Relaxed structures: Pm-3m RuAl(100) on Fddd TiGe2(001)

12 cells of RuAl(100) on 5 of TiGe2(001), with [011] along [010]; the film is strained by +1.9% and −0.8% in the plane and −0.3% along its normal. The learned potential PET-MAD placed the film on the substrate, for up to three pairs of terminations. DFT then relaxed up to 6 Å on each side of the interface, with the rest of the substrate held and the rest of the film rigid, and the same atoms of each slab alone.

The interface (48 Al, 60 Ge, 48 Ru and 30 Ti atoms), relaxed in r2SCAN+rVV10:
186
Lattice="7.4165 4.3312 0 -10.0317 8.6623 0 0 0 36" pbc="T T F"
Ge 2.481 1.595 6.503
Ge -0.033 2.739 6.509
Ge -5.021 5.926 6.503
Ge -0.048 5.926 6.503
Ge 4.925 5.926 6.503
Ge -7.536 7.07 6.509
Ge -2.563 7.07 6.509
Ge 2.41 7.07 6.509
Ge -2.577 10.257 6.503
Ge -5.092 11.401 6.509
Ti -2.529 4.328 6.668
Ti 2.444 4.328 6.668
Ti -5.059 8.659 6.668
Ti -0.086 8.659 6.668
Ti -2.615 12.99 6.668
Ge -0.061 1.434 8.748
Ge -2.467 2.889 8.748
Ge 2.506 2.889 8.748
Ti -5.016 4.33 8.691
Ti -0.043 4.33 8.691
Ti 4.93 4.33 8.691
Ge -2.591 5.765 8.748
Ge 2.382 5.765 8.748
Ge -4.997 7.22 8.748
Ge -0.024 7.22 8.748
Ti -7.545 8.661 8.691
Ti -2.572 8.661 8.691
Ge -5.12 10.097 8.748
Ge -0.147 10.097 8.748
Ge -2.553 11.552 8.748
Ti -1.265 2.166 10.904
Ti 3.708 2.166 10.904
Ge -3.794 3.595 10.884
Ge 1.179 3.595 10.884
Ge 6.152 3.595 10.884
Ge -1.267 5.066 10.885
Ge 3.706 5.066 10.885
Ti -3.794 6.497 10.904
Ti 1.179 6.497 10.904
Ge -6.324 7.927 10.884
Ge -1.351 7.927 10.884
Ge -8.769 9.397 10.885
Ge -3.796 9.397 10.885
Ge 1.177 9.397 10.885
Ti -1.35 10.829 10.904
Ge -1.265 3.603 13.046
Ge 6.161 5.049 13.047
Ti -1.32 6.468 13.043
Ti 3.661 6.517 13.047
Ti 1.25 2.153 13.096
Ge 3.717 3.603 13.094
Ge 1.274 5.04 13.08
Ge -3.833 5.066 13.072
Ti -6.306 6.502 13.095
Ge -8.754 7.939 13.106
Ge -3.825 7.947 13.055
Ge 1.086 7.952 13.091
Ge -6.314 9.376 13.123
Ge -1.361 9.383 13.092
Ti -3.838 10.828 13.095
Ti -2.527 4.314 15.148
Ti 7.367 4.364 15.205
Ge -0.063 5.657 15.224
Ge 4.902 5.879 15.189
Ge -2.59 7.094 15.162
Ge 2.407 7.349 15.244
Ge 0.064 2.856 15.31
Ge 4.923 2.888 15.332
Ti 2.512 4.335 15.302
Ti -0.178 8.648 15.321
Ti -4.988 8.654 15.271
Ge -2.569 10.117 15.325
Ge -5.146 5.826 15.374
Ge -7.535 7.211 15.409
Ge -7.53 10.085 15.424
Ge -2.778 3.109 17.432
Ge -2.321 5.558 17.409
Ge 2.309 5.973 17.406
Ge -0.026 6.946 17.419
Ti -2.434 8.232 17.406
Ge -2.964 11.946 17.445
Ge -0.054 1.458 17.475
Ti 4.734 4.748 17.478
Ge -4.528 9.961 17.501
Ti 0.199 4.122 17.673
Ge -5.021 7.404 17.672
Ti -5.314 4.598 17.777
Ti -7.614 8.606 17.772
Ge 2.984 2.682 17.913
Ge -0.661 10.138 17.901
Ru -1.458 2.351 19.281
Ru 5.255 3.557 19.338
Ru -3.644 6.13 19.301
Ru 1.358 1.698 19.402
Ru 2.239 4.534 19.351
Ru -0.734 5.438 19.384
Ru -6.493 6.748 19.43
Ru 3.041 7.386 19.351
Ru 0.08 8.276 19.397
Ru -2.929 9.165 19.419
Ru -5.829 9.637 19.437
Ru -1.873 11.734 19.501
Al 0.319 3.532 20.836
Al -2.551 4.221 20.805
Al 4.137 5.579 20.815
Al -0.455 0.568 20.894
Al -5.42 4.924 20.854
Al 1.163 6.395 20.874
Al -1.818 7.203 20.868
Al -4.665 7.861 20.932
Al -7.579 8.56 20.938
Al 3.243 2.754 20.952
Al -0.938 9.98 21.014
Al -3.861 10.713 21.113
Ru -1.506 2.417 22.3
Ru 2.204 4.586 22.319
Ru -0.712 5.313 22.319
Ru -3.598 6.014 22.319
Ru 3.029 7.452 22.314
Ru 1.379 1.699 22.37
Ru 5.098 3.872 22.39
Ru -6.5 6.738 22.38
Ru 0.118 8.173 22.357
Ru -2.807 8.893 22.434
Ru -5.731 9.618 22.415
Ru -1.999 11.816 22.419
Al 0.343 3.51 23.835
Al -2.551 4.213 23.832
Al -5.445 4.927 23.84
Al 4.053 5.678 23.848
Al 1.162 6.374 23.842
Al -0.463 0.632 23.859
Al 3.241 2.786 23.855
Al -1.741 7.08 23.857
Al -4.661 7.799 23.865
Al -7.571 8.551 23.869
Al -0.932 9.984 23.867
Al -3.87 10.722 23.886
Ru 1.408 1.69 25.338
Ru -1.5 2.412 25.338
Ru 5.116 3.856 25.338
Ru 2.208 4.578 25.338
Ru -0.7 5.3 25.338
Ru -3.608 6.022 25.338
Ru -6.516 6.744 25.338
Ru 3.009 7.465 25.338
Ru 0.101 8.187 25.338
Ru -2.807 8.909 25.338
Ru -5.715 9.631 25.338
Ru -2.007 11.797 25.338
Al -0.445 0.608 26.778
Al 3.263 2.773 26.778
Al 0.355 3.495 26.778
Al -2.553 4.217 26.778
Al -5.461 4.939 26.778
Al 4.064 5.661 26.778
Al 1.156 6.383 26.778
Al -1.752 7.105 26.778
Al -4.66 7.827 26.778
Al -7.569 8.548 26.778
Al -0.952 9.992 26.778
Al -3.86 10.714 26.778
Ru 1.408 1.69 28.337
Ru -1.5 2.412 28.337
Ru 5.116 3.855 28.337
Ru 2.208 4.577 28.337
Ru -0.7 5.299 28.337
Ru -3.608 6.021 28.337
Ru -6.516 6.743 28.337
Ru 3.008 7.465 28.337
Ru 0.1 8.187 28.337
Ru -2.808 8.909 28.337
Ru -5.716 9.63 28.337
Ru -2.008 11.796 28.337
Al -0.446 0.61 29.589
Al 3.262 2.776 29.589
Al 0.354 3.498 29.589
Al -2.553 4.219 29.589
Al -5.462 4.941 29.589
Al 4.063 5.663 29.589
Al 1.155 6.385 29.589
Al -1.753 7.107 29.589
Al -4.661 7.829 29.589
Al -7.569 8.551 29.589
Al -0.953 9.994 29.589
Al -3.861 10.716 29.589

The strained slab of Pm-3m RuAl(100) alone (48 Al and 48 Ru atoms), relaxed in r2SCAN+rVV10:
96
Lattice="7.4165 4.3312 0 -10.0317 8.6623 0 0 0 24" pbc="T T F"
Ru 1.238 1.95 6.969
Ru -1.336 2.114 6.969
Ru 4.946 4.116 6.969
Ru 2.373 4.279 6.969
Ru -0.87 5.559 6.969
Ru -3.443 5.723 6.969
Ru -6.686 7.003 6.969
Ru 2.839 7.725 6.969
Ru 0.265 7.889 6.969
Ru -2.977 9.169 6.969
Ru -5.551 9.333 6.969
Ru -1.842 11.498 6.969
Al -0.377 0.465 8.442
Al 3.331 2.63 8.443
Al 0.28 3.599 8.443
Al -2.485 4.074 8.443
Al -5.536 5.042 8.443
Al 3.988 5.764 8.443
Al 1.223 6.24 8.443
Al -1.828 7.208 8.443
Al -4.593 7.684 8.443
Al -7.644 8.652 8.443
Al -0.885 9.849 8.443
Al -3.936 10.817 8.443
Ru 1.378 1.72 9.853
Ru -1.475 2.344 9.853
Ru 5.086 3.885 9.853
Ru 2.233 4.51 9.853
Ru -0.73 5.329 9.853
Ru -3.583 5.953 9.853
Ru -6.546 6.773 9.853
Ru 2.978 7.495 9.853
Ru 0.125 8.119 9.853
Ru -2.838 8.938 9.853
Ru -5.691 9.563 9.853
Ru -1.982 11.728 9.853
Al -0.435 0.564 11.35
Al 3.273 2.73 11.35
Al 0.337 3.5 11.35
Al -2.542 4.173 11.35
Al -5.479 4.944 11.35
Al 4.046 5.665 11.35
Al 1.166 6.339 11.35
Al -1.771 7.109 11.35
Al -4.65 7.783 11.35
Al -7.587 8.553 11.35
Al -0.942 9.948 11.35
Al -3.878 10.718 11.35
Ru 1.405 1.671 12.805
Ru -1.503 2.393 12.805
Ru 5.114 3.836 12.805
Ru 2.206 4.558 12.805
Ru -0.702 5.28 12.805
Ru -3.611 6.002 12.805
Ru -6.519 6.724 12.805
Ru 3.006 7.446 12.805
Ru 0.098 8.168 12.805
Ru -2.81 8.889 12.805
Ru -5.718 9.611 12.805
Ru -2.01 11.777 12.805
Al -0.448 0.588 14.245
Al 3.261 2.754 14.245
Al 0.353 3.476 14.245
Al -2.556 4.197 14.245
Al -5.464 4.919 14.245
Al 4.061 5.641 14.245
Al 1.153 6.363 14.245
Al -1.755 7.085 14.245
Al -4.663 7.807 14.245
Al -7.571 8.529 14.245
Al -0.955 9.972 14.245
Al -3.863 10.694 14.245
Ru 1.405 1.67 15.804
Ru -1.503 2.392 15.804
Ru 5.113 3.836 15.804
Ru 2.205 4.558 15.804
Ru -0.703 5.279 15.804
Ru -3.611 6.001 15.804
Ru -6.519 6.723 15.804
Ru 3.005 7.445 15.804
Ru 0.097 8.167 15.804
Ru -2.811 8.889 15.804
Ru -5.719 9.611 15.804
Ru -2.01 11.776 15.804
Al -0.449 0.59 17.056
Al 3.26 2.756 17.056
Al 0.352 3.478 17.056
Al -2.556 4.2 17.056
Al -5.465 4.922 17.056
Al 4.06 5.643 17.056
Al 1.152 6.365 17.056
Al -1.756 7.087 17.056
Al -4.664 7.809 17.056
Al -7.572 8.531 17.056
Al -0.956 9.975 17.056
Al -3.864 10.697 17.056
